Relaxed crystal structures

Hf3Cu2Ga4 (Cm), relaxed in r2SCAN:
{"group": "Cm", "cell": {"a": 9.78, "b": 4.093, "c": 14.855, "beta": 101.17}, "sites": [["Hf", "2a", 0, 0, 0], ["Hf", "2a", 0.109, 0, 0.8101], ["Hf", "2a", 0.3314, 0, 0.6704], ["Hf", "2a", 0.4444, 0, 0.4743], ["Hf", "2a", 0.666, 0, 0.3368], ["Hf", "2a", 0.7772, 0, 0.1399], ["Cu", "2a", 0.0212, 0, 0.6096], ["Cu", "2a", 0.3533, 0, 0.2741], ["Cu", "2a", 0.4317, 0, 0.8677], ["Cu", "2a", 0.6781, 0, 0.9414], ["Ga", "2a", 0.1125, 0, 0.1978], ["Ga", "2a", 0.1501, 0, 0.4724], ["Ga", "2a", 0.2891, 0, 0.9972], ["Ga", "2a", 0.4816, 0, 0.1372], ["Ga", "2a", 0.6201, 0, 0.6731], ["Ga", "2a", 0.7799, 0, 0.5339], ["Ga", "2a", 0.8208, 0, 0.809], ["Ga", "2a", 0.9533, 0, 0.3351]]}

HfPtGa (Pnma), relaxed in r2SCAN:
{"group": "Pnma", "cell": {"a": 6.614, "b": 4.185, "c": 7.487}, "sites": [["Hf", "4c", 0.0058, 0.25, 0.6942], ["Ga", "4c", 0.1652, 0.25, 0.0809], ["Pt", "4c", 0.7662, 0.25, 0.0933]]}

HfPtGe (Pnma), no spin, relaxed in r2SCAN:
{"group": "Pnma", "cell": {"a": 6.631, "b": 3.964, "c": 7.664}, "sites": [["Hf", "4c", -0.0288, 0.25, 0.683], ["Ge", "4c", 0.2494, 0.25, 0.1211], ["Pt", "4c", 0.8562, 0.25, 0.0651]]}

HfIrGe (Pnma), no spin, relaxed in r2SCAN:
{"group": "Pnma", "cell": {"a": 6.512, "b": 4.022, "c": 7.528}, "sites": [["Hf", "4c", 0.9781, 0.25, 0.6862], ["Ge", "4c", 0.2313, 0.25, 0.1186], ["Ir", "4c", 0.8461, 0.25, 0.0649]]}

Hf3ZrZnGa11 (P4mm), relaxed in r2SCAN:
{"group": "P4mm", "cell": {"a": 3.941, "c": 17.229}, "sites": [["Hf", "1a", 0, 0, 0], ["Hf", "1a", 0, 0, 0.2343], ["Hf", "1b", 0.5, 0.5, 0.4974], ["Zr", "1b", 0.5, 0.5, 0.7343], ["Zn", "1b", 0.5, 0.5, 0.2386], ["Ga", "1a", 0, 0, 0.4856], ["Ga", "1a", 0, 0, 0.7388], ["Ga", "1b", 0.5, 0.5, 0.9966], ["Ga", "2c", 0.5, 0, 0.1196], ["Ga", "2c", 0.5, 0, 0.3611], ["Ga", "2c", 0.5, 0, 0.6143], ["Ga", "2c", 0.5, 0, 0.8682]]}

HfSi (Cmcm), no spin, relaxed in r2SCAN:
{"group": "Cmcm", "cell": {"a": 3.695, "b": 9.797, "c": 3.727}, "sites": [["Hf", "4c", 0, 0.146, 0.25], ["Si", "4c", 0, 0.4213, 0.25]]}

HfGa3 (I4/mmm), relaxed in r2SCAN:
{"group": "I4/mmm", "cell": {"a": 3.926, "c": 17.338}, "sites": [["Hf", "4e", 0, 0, 0.1191], ["Ga", "4c", 0, 0.5, 0], ["Ga", "4d", 0, 0.5, 0.25], ["Ga", "4e", 0, 0, 0.3771]]}
